Relaxed surfaces of YZnGa2 (Cmcm)

Miller indices refer to the conventional cell with roughly a = 4.1 Å, b = 18.0 Å, c = 4.2 Å. A slab's termination, or an adsorbate's site, needn't be the most stable one. Unless it was free, the lattice is the bulk crystal's, which may come from another functional.

A (131) slab (16 Ga, 8 Y and 8 Zn atoms), relaxed in r2SCAN:
32
Lattice="5.8189 0 0 -1.5225 9.9827 0 0 0 24.4622" pbc="T T F"
Zn 0.566 9.95 7.813
Ga 0.22 3.824 7.968
Ga -1.066 8.108 8.14
Ga 2.202 8.113 8.187
Y 4.988 1.079 8.276
Y 3.472 5.194 8.54
Ga 2.048 2.292 8.552
Zn 0.556 6.208 8.559
Ga 3.597 2.803 10.444
Zn 3.512 8.815 10.358
Ga -0.736 6.923 10.82
Ga 1.966 6.884 10.772
Y 0.612 9.896 10.87
Y 0.678 3.934 11.048
Ga 4.967 1.004 11.383
Zn 3.548 5.021 11.538
Zn 0.658 7.505 12.924
Ga 0.761 1.54 13.079
Y 3.528 8.591 13.414
Y 3.594 2.63 13.592
Ga 4.942 5.603 13.642
Ga 2.24 5.642 13.69
Ga 0.609 9.723 14.018
Zn 0.694 3.711 14.104
Ga 3.681 0.251 15.91
Zn 3.65 6.318 15.903
Y 0.734 7.332 15.923
Y 0.74 1.464 16.186
Ga -0.546 4.418 16.322
Ga 2.004 4.413 16.275
Ga 3.986 8.702 16.494
Zn 3.64 2.576 16.649

A (110) slab (12 Ga, 6 Y and 6 Zn atoms), relaxed in r2SCAN with the first 8 atoms held:
24
Lattice="4.1464 0 0 0 9.2076 0 0 0 26.4239" pbc="T T F"
Y 1.037 1.801 11.631
Ga 3.11 4.405 12.223
Zn 1.037 5.832 12.547
Ga 1.037 8.162 13.077
Ga 3.11 0.14 13.347
Zn 3.11 2.471 13.877
Ga 1.037 3.898 14.201
Y 3.11 6.502 14.793
Y 1.037 2.962 7.895
Ga 3.11 5.203 8.031
Zn 1.037 6.605 8.427
Ga 3.11 1.07 9.06
Ga 1.037 9.016 9.151
Zn 3.11 3.371 9.962
Ga 1.037 4.838 10.23
Y 3.11 7.372 10.705
Y 1.037 0.93 15.719
Ga 3.11 3.464 16.194
Zn 1.037 4.932 16.462
Ga 3.11 8.495 17.273
Ga 1.037 7.232 17.364
Zn 3.11 1.697 17.997
Ga 1.037 3.1 18.393
Y 3.11 5.34 18.528

A (111) slab (16 Ga, 8 Y and 8 Zn atoms), relaxed in r2SCAN:
32
Lattice="5.8189 0 0 1.4321 9.0955 0 0 0 26.3097" pbc="T T F"
Zn 6.545 6.54 7.851
Y 3.592 7.68 8.038
Ga 6.24 8.953 8.02
Ga 2.38 4.918 8.764
Ga 4.906 4.924 8.8
Ga 0.662 0.817 9.531
Zn 0.746 3.238 9.63
Y 3.657 2.094 9.797
Zn 3.613 6.198 10.696
Y 6.543 7.326 10.868
Ga 3.626 8.59 10.915
Ga 2.065 4.471 11.612
Ga 5.208 4.505 11.598
Ga 3.648 0.511 12.54
Y 0.741 1.693 12.605
Zn 3.66 2.926 12.796
Zn 6.546 5.704 13.513
Y 3.646 6.937 13.705
Ga 6.557 8.119 13.769
Ga 4.998 4.126 14.711
Ga 2.322 4.159 14.698
Ga 0.761 0.04 15.395
Y 3.663 1.304 15.442
Zn 0.774 2.433 15.613
Y 6.549 6.537 16.513
Zn 3.641 5.392 16.679
Ga 3.725 7.813 16.778
Ga 2.007 3.712 17.545
Ga 5.299 3.707 17.51
Y 0.795 0.95 18.272
Ga 5.398 8.773 18.29
Zn 3.661 2.09 18.459

A (001) slab (12 Ga, 6 Y and 6 Zn atoms), relaxed in r2SCAN:
24
Lattice="4.0825 0 0 -2.0413 8.9785 0 0 0 25.666" pbc="T T F"
Ga 2.041 0.38 7.334
Zn 2.041 2.887 7.503
Ga 0 4.553 7.575
Y 2.041 6.985 7.726
Y 0 1.799 9.627
Ga 2.041 4.397 9.572
Ga 0 8.382 9.65
Zn 0 5.93 9.788
Zn 2.041 2.989 11.684
Ga 2.041 0.582 11.771
Y 2.041 7.133 11.826
Ga 0 4.523 11.874
Y 0 1.846 13.84
Ga 2.041 4.456 13.792
Ga 0 8.397 13.895
Zn 0 5.989 13.982
Zn 2.041 3.049 15.878
Ga 2.041 0.596 16.016
Y 2.041 7.18 16.039
Ga 0 4.581 16.094
Y 0 1.993 17.94
Ga 2.041 4.425 18.091
Zn 0 6.091 18.163
Ga 0 8.599 18.332
